Relaxed structures from a DFT study of F at the asymmetric 61.9° grain boundary (1 -5 5)/(-7 -1 1) (Σ17) in fluorite CoSi2

They can include metastable forms and reference structures, such as a clean host or a free molecule. Learned potentials proposed many of the starting structures, and made any amorphous part.

A form of the boundary (Co78F8Si156), relaxed in r2SCAN:
242
Lattice="7.5173 0 0.0025 1.8793 13.4211 0.0083 -4.0429 6.3617 29.6983" pbc="T T T"
Si 3.762 1.313 0.241
Si 7.513 1.315 0.248
Co 1.878 2.679 0.431
Co 5.637 2.676 0.476
Si 3.757 4.012 0.74
Si 7.513 4.011 0.734
Si 3.759 6.585 1
Si 7.519 6.576 0.99
Co 1.877 7.893 0.999
Co 5.647 7.886 0.982
Si 3.765 9.2 1.174
Si 7.524 9.201 1.227
Si 3.767 11.757 1.621
Si 7.522 11.744 1.66
Co 1.873 13.052 1.865
Co 5.651 13.058 1.874
Si 1.881 0.992 2.012
Si 5.641 1.003 2.054
Si 5.635 3.74 2.501
Si 1.874 3.76 2.467
Si 1.867 6.504 2.84
Si 5.627 6.508 2.832
Co 3.757 5.183 2.894
Co 7.501 5.178 2.886
Si 1.899 9.025 2.878
Si 5.652 9.018 2.855
Co 3.79 10.141 3.336
Si 1.871 11.501 3.513
Si 5.686 11.534 3.541
Co 7.517 10.048 3.553
Si 1.891 14.12 3.894
Si 5.647 14.131 3.892
Co 5.644 2.01 4.135
Co 1.873 2.063 4.05
Si -0.024 3.313 4.221
Si 3.779 3.311 4.215
Si 7.494 6.74 4.563
Si 3.739 6.767 4.563
Co 1.829 8.034 4.841
Co 5.633 8.039 4.825
Si 3.835 11.287 5.212
Si 7.538 11.331 5.409
Co 1.994 12.462 5.62
Si 3.775 13.923 5.603
Si 1.884 3.678 5.714
Co 5.681 12.582 5.732
Si 7.599 13.814 5.681
Co -0.046 4.924 5.82
Co 3.754 4.943 5.801
Si 5.617 3.56 5.867
Si 3.724 8.969 6.071
Si 7.465 8.976 6.081
Si 1.853 6.201 6.243
Si 5.607 6.207 6.243
Si 5.445 10.662 6.949
Si 1.848 10.643 6.966
F 7.789 14.326 7.329
Co 1.837 8.486 7.407
Co 5.583 8.481 7.407
F 0.459 1.916 7.564
Si 3.099 12.606 7.618
Si 5.133 14.13 7.6
Si 1.862 2.803 7.765
Si 5.453 2.676 7.991
Si 3.682 4.703 8.038
Si -0.126 4.722 8.05
F 7.699 12.015 8.331
Co 5.042 12.151 8.549
Si 1.768 6.521 8.649
Si 5.527 6.538 8.664
F 1.975 13.396 8.722
Si -0.094 8.246 8.87
Si 3.662 8.214 8.906
Co 3.572 2.481 9.137
Co -0.215 2.72 9.379
Si 1.805 9.915 9.382
Si 5.477 9.96 9.358
Co 1.772 4.302 9.506
Co 5.448 4.382 9.577
Si 7.059 11.85 9.838
Co -0.114 6.102 9.887
Co 3.622 6.095 9.888
Si 3.642 11.732 10.095
Si 5.45 13.765 10.18
Si 1.734 13.977 10.393
Co -0.114 9.765 10.595
Si 3.619 15.541 10.614
Si 7.321 15.533 10.561
Co 3.638 9.654 10.694
Si 3.598 4.01 10.99
Si -0.153 4.087 11.074
Si 1.748 5.923 11.344
Si 5.502 5.93 11.355
Co 7.368 13.432 11.4
Co 3.577 13.428 11.503
Si 3.622 7.631 11.694
Si -0.126 7.692 11.652
Si 1.727 9.493 12.032
Si 5.536 9.501 12.025
Co 1.741 3.765 12.194
Co 5.464 3.757 12.181
Si -0.125 11.321 12.387
Si 3.632 11.288 12.481
Si 1.694 13.175 12.831
Si 5.499 13.192 12.792
Co 1.735 7.417 12.998
Co 5.517 7.425 12.985
Si 7.369 15.04 13.14
Si 3.621 15.051 13.175
Si -0.156 3.462 13.541
Si 3.613 3.469 13.543
Co 1.734 11.074 13.708
Co 5.522 11.082 13.708
Si 1.748 5.305 13.931
Si 5.503 5.306 13.923
Si -0.139 7.138 14.303
Si 3.628 7.145 14.293
Co 1.726 14.785 14.459
Co 5.504 14.789 14.462
Si 1.736 8.984 14.664
Si 5.505 8.988 14.665
Si -0.141 10.812 15.029
Si 3.628 10.815 15.03
Co -0.14 5.011 15.231
Co 3.637 5.014 15.235
Si 1.735 12.655 15.4
Si 5.503 12.662 15.391
Si -0.14 14.493 15.77
Si 3.615 14.494 15.762
Co -0.159 8.718 15.985
Co 3.629 8.726 15.985
Si 1.751 16.331 16.151
Si 5.52 16.338 16.152
Si 1.742 4.748 16.518
Si -2.005 4.76 16.553
Co -0.154 12.375 16.708
Co 3.629 12.383 16.695
Si -0.136 6.608 16.901
Si 3.67 6.625 16.862
Si 1.731 8.512 17.212
Si 5.488 8.479 17.306
Co -0.1 16.042 17.512
Co 3.622 16.035 17.5
Si -0.172 10.299 17.668
Si 3.637 10.307 17.661
Si 5.49 12.108 18.042
Si 1.742 12.169 17.999
Co 1.786 6.372 18.19
Co -2.004 6.368 18.294
Si -0.139 13.87 18.339
Si 3.615 13.877 18.349
Si 5.516 15.713 18.619
Si 1.765 15.789 18.704
Co 1.726 10.146 19
Si -1.957 4.267 19.133
Si 1.745 4.259 19.079
Co 5.477 10.035 19.098
Si 3.63 5.822 19.301
Si -0.087 6.035 19.513
Si 1.722 8.067 19.598
Co 1.742 13.705 19.805
Co 5.478 13.698 19.807
Si -1.695 7.949 19.855
Co -0.084 15.418 20.117
Co 3.592 15.497 20.188
Si -0.114 9.839 20.335
Si 3.559 9.885 20.312
Co 5.578 17.079 20.314
Co 1.792 17.318 20.556
Si 1.701 11.586 20.788
Si 5.458 11.554 20.824
F 3.389 6.404 20.972
Si -0.164 13.262 21.03
Si 3.595 13.279 21.044
Co 0.322 7.649 21.145
F -2.336 7.785 21.362
Si 5.49 15.077 21.643
Si 1.682 15.097 21.655
Si -0.089 17.123 21.702
Si 3.502 16.997 21.929
Si 0.231 5.67 22.094
Si 2.264 7.194 22.076
F 4.905 17.884 22.129
Co -0.219 11.319 22.287
Co 3.526 11.314 22.287
F -2.425 5.474 22.365
Si -0.081 9.138 22.745
Si 3.515 9.156 22.728
Si -0.243 13.593 23.45
Si 3.511 13.599 23.451
Si -2.101 10.824 23.612
Si 1.64 10.831 23.623
Si -0.254 16.24 23.826
Co 1.609 14.857 23.893
Co 5.41 14.875 23.874
Si -2.235 5.986 24.013
Co -0.317 7.218 23.961
Si 3.48 16.121 23.979
Si 1.589 5.877 24.091
Co 3.369 7.337 24.074
Si -2.175 8.468 24.285
Si 1.528 8.513 24.481
Co -0.269 11.76 24.869
Co 3.534 11.766 24.852
Si 1.625 13.033 25.13
Si -2.131 13.06 25.13
Si 1.585 16.489 25.479
Si 5.388 16.487 25.472
Co 3.491 17.736 25.643
Co -0.28 17.79 25.559
Si -0.283 5.669 25.802
Si 3.473 5.679 25.799
Co -2.154 9.752 26.141
Si -0.323 8.265 26.152
Si 3.492 8.299 26.18
Co 1.574 9.659 26.357
Si -0.289 10.782 26.838
Si 3.464 10.775 26.816
Co -2.137 14.622 26.808
Co 1.607 14.617 26.8
Si -0.263 13.292 26.861
Si 3.496 13.296 26.854
Si 3.49 16.04 27.226
Si -0.272 16.06 27.192
Si -0.278 18.797 27.64
Si 3.482 18.808 27.681
Co -0.288 6.742 27.819
Co 3.491 6.748 27.829
Si -2.158 8.056 28.033
Si 1.597 8.043 28.072
Si -2.16 10.599 28.467
Si 1.598 10.6 28.519
Co -0.283 11.913 28.712
Co 3.487 11.907 28.695
Si -2.156 13.224 28.704
Si 1.605 13.215 28.693
Si -2.149 15.789 28.959
Si 1.607 15.788 28.953
Co -0.274 17.124 29.218
Co 3.485 17.121 29.263
Si -2.149 18.485 29.445
Si 1.601 18.487 29.452

The guest in the perfect crystal (Co48FSi96), relaxed in r2SCAN:
145
Lattice="13.0204 0 0 -4.3401 12.2757 0 -4.3401 -6.1379 11.276" pbc="T T T"
Si 2.1 0.725 0.022
Si 8.686 0.753 0.012
Si -0.127 2.272 0.032
Co 8.693 3.066 0.016
Si 10.845 3.844 0.015
Si 4.82 4.016 0.031
Si 8.683 5.377 0.015
Co -2.165 6.14 0.006
Si 0.003 6.909 0.015
Si 6.52 6.914 0
Si -2.172 8.441 0.006
Si 4.337 8.431 0.008
Co -0.003 9.208 0.004
Co 6.502 9.201 0.006
Si 2.168 9.962 0.007
Si 8.671 9.964 0.003
Si -0.01 11.506 0.013
Si 6.477 11.494 0.011
Co 2.164 12.26 0.015
Co 8.629 12.253 0.006
Si 2.124 5.41 0.054
Co 1.892 3.068 0.169
Si 1.072 -0.769 1.878
Si 7.587 -0.779 1.895
Co 3.247 0.004 1.885
Co 9.749 -0.013 1.895
Si -1.111 0.764 1.898
Si 5.417 0.761 1.887
Si 9.73 2.282 1.903
Co -1.152 3.07 1.929
Co 5.416 3.062 1.875
Si 7.603 3.833 1.897
Si -1.108 5.375 1.897
Co 7.599 6.142 1.891
Co 1.063 6.159 1.92
Si -3.253 6.911 1.885
Si 3.25 6.902 1.885
Si 1.08 8.449 1.886
Si 7.595 8.441 1.883
Co -3.256 9.209 1.877
Co 3.255 9.196 1.884
Si -1.088 9.978 1.88
Si 5.42 9.965 1.885
Si 3.219 2.305 1.959
Si 1.001 3.866 1.984
Si 5.442 5.416 1.953
Si -2.166 8.443 3.748
Si -4.345 9.982 3.748
Si 4.335 -0.762 3.763
Si 10.848 -0.769 3.768
Co -0.002 0.005 3.758
Co 6.505 -0.001 3.766
Si 2.168 0.776 3.769
Si 8.672 0.763 3.771
Si -0.022 2.299 3.782
Si 6.503 2.299 3.771
Co 2.15 3.081 3.812
Co 8.668 3.065 3.779
Si -2.197 3.848 3.799
Si 4.333 3.834 3.768
Si 2.164 5.378 3.78
Si 8.674 5.367 3.769
Co -2.181 6.144 3.771
Co 4.333 6.141 3.774
Si -0.016 6.919 3.784
Si 6.515 6.915 3.774
Si 4.341 8.44 3.765
Co 0.002 9.217 3.758
Co 6.511 9.207 3.756
Si 2.173 9.976 3.759
Co 7.606 -3.065 5.637
Si 3.265 -2.289 5.624
Si 9.773 -2.302 5.638
Si 1.088 -0.757 5.626
Si 7.599 -0.766 5.642
Co -3.25 -0.004 5.645
Co 3.254 0.005 5.644
Si -1.086 0.769 5.639
Si 5.428 0.768 5.642
Co 5.418 3.068 5.647
Si 7.587 3.833 5.65
Si -1.082 5.366 5.638
Si 5.409 5.359 5.639
Co 1.084 6.146 5.648
Co 7.583 6.13 5.644
Si -3.269 6.902 5.639
Si 3.251 6.911 5.648
Si -5.425 8.444 5.629
Si 1.1 8.443 5.625
Co -3.25 9.211 5.611
Si -3.262 2.294 5.654
Si 3.251 2.303 5.662
Co -1.094 3.068 5.655
Si 1.069 3.845 5.67
Si 2.238 -3.877 7.412
Si 8.676 -3.835 7.522
Co -2.16 -3.065 7.533
Co 4.365 -3.068 7.497
Si 0.05 -2.265 7.475
Si 6.52 -2.293 7.506
Si -2.173 -0.764 7.528
Si 4.358 -0.756 7.51
Co -0.002 0.006 7.516
Co 6.523 0.004 7.519
Si -4.333 0.767 7.522
Si 2.18 0.781 7.515
Si -0.002 2.302 7.529
Si 6.506 2.302 7.524
Co -4.345 3.065 7.528
Co 2.166 3.073 7.535
Si -2.174 3.822 7.529
Si 4.336 3.835 7.525
Si -4.34 5.356 7.523
Si 2.159 5.366 7.527
Co -2.164 6.117 7.511
Co 4.322 6.135 7.528
Si -6.565 6.858 7.475
Si 0.008 6.9 7.518
Si -0.866 -4.019 8.973
Co 1.302 -3.073 9.274
Si 1.129 -0.744 9.344
Si 5.415 -3.852 9.398
Co 7.558 -3.079 9.392
Si -3.325 -2.303 9.392
Si 3.38 -2.259 9.388
Si 7.592 -0.771 9.401
Co -3.253 -0.001 9.406
Co 3.279 0.02 9.398
Si -1.087 0.761 9.398
Si 5.443 0.777 9.398
Si -3.26 2.298 9.407
Si 3.259 2.312 9.405
Co -1.089 3.057 9.406
Co 5.429 3.076 9.402
Si -5.424 3.84 9.403
Si 1.078 3.829 9.406
Si -1.089 5.348 9.403
Si 5.415 5.37 9.409
Co 1.063 6.128 9.402
Co -5.426 6.154 9.411
Si -3.19 6.875 9.398
Si 3.232 6.897 9.4
F -0.8 -3.076 10.494
Si 2.224 -3.879 11.264
Co -0.001 -0.019 11.271

The guest in the perfect crystal (Co48FSi96), relaxed in r2SCAN:
145
Lattice="13.0204 0 0 -4.3401 12.2757 0 -4.3401 -6.1379 11.276" pbc="T T T"
Co 6.479 0.023 0.001
Si 2.054 0.605 0.003
Si 8.664 0.782 0.001
Si 0.062 2.275 0.002
Si 6.526 2.334 0.003
Co 2.327 2.962 0.004
Co 8.698 3.079 0.002
Si 10.872 3.831 0.001
Si 4.458 4.005 0.002
Si 2.217 5.323 0.003
Si 8.69 5.376 0.004
Co -2.153 6.128 0.003
Co 4.36 6.229 0.003
Si 0.017 6.891 0
Si 6.533 6.926 0.001
Si -2.171 8.431 0.004
Si 4.321 8.496 0.004
Co -0.002 9.189 0.003
Co 6.499 9.217 0.002
Si 2.154 9.989 0
Si 8.672 9.951 0.001
Si -0.025 11.483 0.004
Si 6.452 11.509 0.002
Co 8.603 12.23 0.002
Si 1.043 -0.789 1.898
Si 7.57 -0.748 1.88
Co 3.207 -0.015 1.92
Co 9.74 0.013 1.886
Si -1.102 0.761 1.882
Si 5.417 0.777 1.912
Si 9.787 2.313 1.88
Co -1.033 3.059 1.864
Co 5.427 3.122 1.92
Si 1.144 3.799 1.869
Si 7.61 3.846 1.882
Si -1.068 5.36 1.88
Si 5.433 5.418 1.898
Co 1.114 6.096 1.863
Co 7.606 6.146 1.879
Si -3.244 6.901 1.875
Si 3.258 6.93 1.882
Si 1.083 8.418 1.882
Si 7.591 8.443 1.876
Co -3.258 9.197 1.879
Co 3.236 9.231 1.886
Si -1.087 9.963 1.882
Si 5.409 9.989 1.875
Si 3.255 2.303 2.083
Si -2.154 3.832 3.743
Co -2.159 6.132 3.749
Si 0.012 6.897 3.743
Co 6.502 9.215 3.737
Si 4.336 -0.776 3.775
Si 10.835 -0.76 3.757
Co -0.018 0.005 3.766
Co 6.504 0.008 3.774
Si 2.146 0.768 3.802
Si 8.67 0.779 3.763
Si -0.003 2.304 3.777
Si 6.519 2.311 3.775
Co 2.148 3.089 3.847
Co 8.693 3.076 3.757
Si 4.336 3.865 3.8
Si 2.168 5.376 3.777
Si 8.689 5.374 3.755
Co 4.332 6.158 3.765
Si 6.511 6.916 3.754
Si -2.169 8.432 3.755
Si 4.329 8.455 3.758
Co -0.001 9.197 3.757
Si -4.346 9.975 3.754
Si 2.158 9.986 3.762
Co 7.581 -3.061 5.636
Si 3.26 -2.301 5.639
Si 9.741 -2.281 5.595
Si 1.082 -0.763 5.641
Si 7.591 -0.762 5.648
Co 9.757 0.014 5.637
Si -1.095 0.779 5.639
Si -3.261 2.307 5.642
Co -1.098 3.076 5.644
Si 7.601 3.836 5.64
Si -1.088 5.375 5.635
Si 5.422 5.375 5.64
Co 7.597 6.137 5.625
Co 1.077 6.153 5.643
Si -3.255 6.909 5.624
Si 3.244 6.918 5.638
Si -5.421 8.439 5.602
Si 1.078 8.447 5.642
Co -3.252 9.209 5.625
Co 3.256 0 5.656
Si 5.426 0.771 5.654
Si 3.259 2.301 5.68
Co 5.429 3.072 5.655
Si 1.061 3.858 5.682
Co -2.192 -3.051 7.432
Si 2.178 -3.827 7.507
Si 8.676 -3.833 7.505
Co 4.352 -3.06 7.524
Si -0.003 -2.274 7.476
Si 6.526 -2.305 7.535
Si -2.172 -0.763 7.506
Si 4.348 -0.763 7.528
Co -0.007 0.019 7.515
Co 6.521 -0.004 7.532
Si -4.328 0.759 7.535
Si 2.171 0.778 7.524
Si -0.011 2.316 7.525
Si 6.511 2.295 7.528
Co -4.34 3.058 7.525
Co 2.162 3.077 7.543
Si -2.181 3.848 7.515
Si 4.334 3.838 7.523
Si -4.343 5.362 7.507
Si 2.155 5.378 7.525
Co -2.176 6.145 7.505
Co 4.322 6.143 7.514
Si -6.535 6.905 7.477
Si -0.011 6.918 7.515
Si -1.084 -3.836 9.197
Si 5.446 -3.825 9.401
Co 7.646 -3.078 9.416
Co 1.085 -3.016 9.361
Si -3.195 -2.34 9.408
Si 3.269 -2.291 9.397
Si 7.612 -0.777 9.404
Si 1.093 -0.72 9.385
Co -3.226 -0.042 9.416
Co 3.266 0.01 9.402
Si -1.081 0.791 9.395
Si 5.437 0.763 9.403
Si -3.257 2.279 9.403
Si 3.251 2.306 9.407
Co -1.103 3.092 9.394
Co 5.423 3.06 9.402
Si -5.426 3.824 9.397
Si 1.069 3.852 9.403
Si 5.383 5.35 9.385
Si -1.11 5.389 9.401
Co -5.474 6.122 9.36
Co 1.059 6.151 9.393
Si -3.263 6.914 9.364
Si 3.237 6.9 9.396
F -0.407 -4.317 11.27

The guest in the perfect crystal (Co48FSi96), relaxed in r2SCAN:
145
Lattice="13.0204 0 0 -4.3401 12.2757 0 -4.3401 -6.1379 11.276" pbc="T T T"
Si 2.127 0.746 0.003
Si 8.693 0.773 0.002
F 4.342 1.531 0.003
Si -0.01 2.288 0.004
Si 6.555 2.315 0.003
Co 2.138 3.089 0.002
Co 8.714 3.077 0.003
Si 10.873 3.833 0.002
Si 4.345 3.881 0
Si 2.176 5.379 0.004
Si 8.686 5.37 0.004
Co -2.165 6.131 0.003
Co 4.342 6.169 0.002
Si 0.008 6.882 0.001
Si 6.514 6.909 0.001
Si -2.172 8.428 0.004
Si 4.334 8.454 0.004
Co 0 9.168 0.003
Co 6.507 9.206 0.002
Si 2.166 9.957 0.002
Si 8.676 9.967 0.002
Si -0.002 11.455 0.005
Si 6.489 11.503 0.004
Co 2.205 12.248 0.003
Co 8.648 12.26 0.002
Si 1.069 -0.778 1.881
Si 7.593 -0.771 1.898
Co 3.235 -0.034 1.917
Co 9.759 -0.001 1.889
Si 5.446 0.749 1.923
Si -1.089 0.762 1.885
Si 3.235 2.31 1.925
Si 9.772 2.298 1.887
Co -1.077 3.061 1.889
Co 5.447 3.094 1.916
Si 1.089 3.831 1.896
Si 7.613 3.838 1.879
Si -1.079 5.362 1.881
Si 5.425 5.382 1.88
Co 1.092 6.129 1.888
Co 7.599 6.137 1.878
Si -3.252 6.9 1.877
Si 3.257 6.908 1.884
Si 1.085 8.429 1.888
Si 7.593 8.436 1.879
Co -3.258 9.198 1.878
Co 3.25 9.208 1.889
Si -1.084 9.954 1.879
Si 5.421 9.974 1.878
Si 4.347 -0.776 3.777
Si 10.849 -0.773 3.764
Co -0.002 -0.005 3.763
Co 6.522 -0.013 3.793
Si 2.166 0.769 3.775
Si 8.682 0.766 3.767
Si 0 2.294 3.769
Si 6.516 2.291 3.776
Co 2.159 3.073 3.793
Co 8.684 3.065 3.764
Si -2.168 3.833 3.761
Si 4.334 3.836 3.774
Si 2.173 5.367 3.768
Si 8.682 5.366 3.758
Co -2.167 6.132 3.751
Co 4.341 6.136 3.762
Si 0.001 6.9 3.76
Si 6.512 6.902 3.756
Si -2.17 8.433 3.757
Si 4.34 8.436 3.763
Co 0.001 9.2 3.763
Co 6.509 9.204 3.75
Si -4.34 9.97 3.755
Si 2.169 9.969 3.766
Si 3.256 -2.304 5.64
Si 9.76 -2.3 5.623
Si 1.087 -0.773 5.641
Co -3.251 0 5.641
Co 3.257 -0.002 5.649
Si -1.083 0.763 5.639
Si -3.255 2.297 5.643
Co -1.087 3.061 5.641
Co 5.425 3.063 5.647
Si 7.595 3.834 5.64
Si -1.077 5.361 5.625
Si 5.427 5.365 5.641
Co -5.423 6.136 5.634
Co 1.089 6.138 5.64
Si -3.252 6.901 5.626
Si 3.257 6.902 5.639
Si -5.426 8.436 5.628
Si 1.085 8.435 5.642
Co -3.255 9.2 5.633
Co 3.253 9.199 5.64
Si 7.602 -0.777 5.659
Si 5.428 0.763 5.653
Si 3.254 2.297 5.655
Si 1.079 3.838 5.656
Si 2.177 -3.846 7.506
Si 8.68 -3.843 7.515
Co -2.18 -3.064 7.489
Co 4.344 -3.072 7.519
Si -0.005 -2.3 7.504
Si 6.513 -2.304 7.518
Si -2.167 -0.77 7.515
Si 4.342 -0.771 7.526
Co 0.001 -0.001 7.518
Co 6.513 -0.005 7.531
Si -4.339 0.763 7.519
Si 2.172 0.766 7.524
Si 0 2.298 7.521
Si 6.51 2.296 7.525
Co -4.339 3.063 7.519
Co 2.169 3.067 7.53
Si -2.171 3.832 7.513
Si 4.341 3.833 7.523
Si -4.332 5.362 7.507
Si 2.17 5.366 7.52
Co -2.157 6.126 7.489
Co 4.339 6.134 7.518
Si -6.514 6.907 7.505
Si 0.002 6.905 7.512
Si -1.104 -3.826 9.358
Si 5.432 -3.838 9.396
Co 7.603 -3.076 9.392
Co 1.108 -3.043 9.364
Si -3.251 -2.306 9.383
Si 3.273 -2.298 9.401
Si 1.086 -0.755 9.402
Si 7.601 -0.775 9.403
Co -3.248 -0.009 9.393
Co 3.26 0.001 9.403
Si -1.083 0.77 9.394
Si 5.429 0.763 9.403
Si -3.255 2.291 9.397
Si 3.254 2.299 9.404
Co -1.09 3.07 9.393
Co 5.423 3.062 9.403
Si -5.423 3.817 9.402
Si 1.081 3.837 9.401
Si -1.087 5.367 9.385
Si 5.41 5.361 9.402
Co -5.445 6.105 9.366
Co 1.08 6.138 9.392
Si -3.233 6.889 9.356
Si 3.251 6.9 9.394
